Relaxed surfaces of INaNi2O6 (R-3)

Miller indices refer to the conventional cell with roughly a = 5.2 Å, c = 16.0 Å. A slab's termination, or an adsorbate's site, needn't be the most stable one. Unless it was free, the lattice is the bulk crystal's, which may come from another functional.

A (0001) slab (4 I, 4 Na, 8 Ni and 24 O atoms), relaxed in r2SCAN+U:
40
Lattice="5.1746 0 0 0 8.9626 0 0 0 25.9628" pbc="T T F"
Na 2.607 4.479 7.695
O 1.779 0.165 9.121
O 4.165 1.513 9.134
O 4.415 7.331 9.128
O 1.832 2.945 9.187
O 4.322 4.616 9.191
O 1.592 5.891 9.179
Ni 0.007 0.015 10.147
Ni 5.167 2.992 10.119
Ni 2.593 7.483 10.056
I 2.595 1.494 10.179
I 5.165 5.992 10.218
Ni 2.576 4.483 10.406
O 3.371 0.083 11.182
O 0.99 1.533 11.196
O 0.848 7.364 11.19
O 3.423 2.836 11.261
O 0.724 4.587 11.267
O 3.576 6.055 11.254
Na 5.158 2.886 13.005
Na 2.604 7.569 12.959
O 4.186 4.401 14.71
O 1.863 5.869 14.696
O 4.34 7.62 14.703
O 4.392 1.41 14.782
O 1.739 3.092 14.774
O 1.597 8.923 14.767
Ni 0.011 5.973 15.557
I 2.597 4.464 15.745
I 5.167 -0.001 15.785
Ni 2.581 1.478 15.816
Ni 2.596 7.464 15.845
Ni 5.17 2.973 15.908
O 0.809 1.328 16.843
O 3.347 3.125 16.836
O 0.996 4.565 16.785
O 3.44 5.84 16.772
O 0.756 7.511 16.777
O 3.597 8.943 16.829
Na 5.155 5.977 18.268

A (0001) slab (4 I, 4 Na, 8 Ni and 24 O atoms), relaxed in r2SCAN+U with the first 14 atoms held:
40
Lattice="5.1746 0 0 0 8.9626 0 0 0 24.2096" pbc="T T F"
Na 2.587 1.494 11.228
Na 0 5.975 11.228
O 4.322 1.64 12.981
O 1.594 2.923 12.981
O 4.434 4.4 12.981
O 1.734 6.121 12.981
O 4.181 7.404 12.981
O 1.847 8.881 12.981
Ni 0 0 13.894
Ni 2.587 4.481 13.894
I 0 2.988 14.014
I 2.587 7.469 14.014
Ni 2.587 1.494 14.134
Ni 0 5.975 14.134
O 4.407 1.391 7.591
O 1.734 3.117 7.606
O 4.17 4.434 7.59
O 1.819 5.873 7.591
O 4.321 7.598 7.607
O 1.583 8.914 7.591
Ni 2.58 1.485 8.456
Ni 5.167 5.966 8.456
I 5.166 0.002 8.596
Ni 5.165 2.987 8.617
I 2.579 4.483 8.595
Ni 2.578 7.468 8.617
O 0.827 1.37 9.647
O 3.371 3.069 9.634
O 3.414 5.852 9.646
O 0.785 7.549 9.634
O 3.567 0.029 9.652
O 0.979 4.511 9.651
O 0.753 1.572 15.093
O 3.573 3.043 15.093
O 0.849 4.347 15.093
O 3.341 6.053 15.093
O 0.985 7.524 15.093
O 3.437 8.829 15.093
Na 0 0.001 16.593
Na 2.587 4.481 16.593
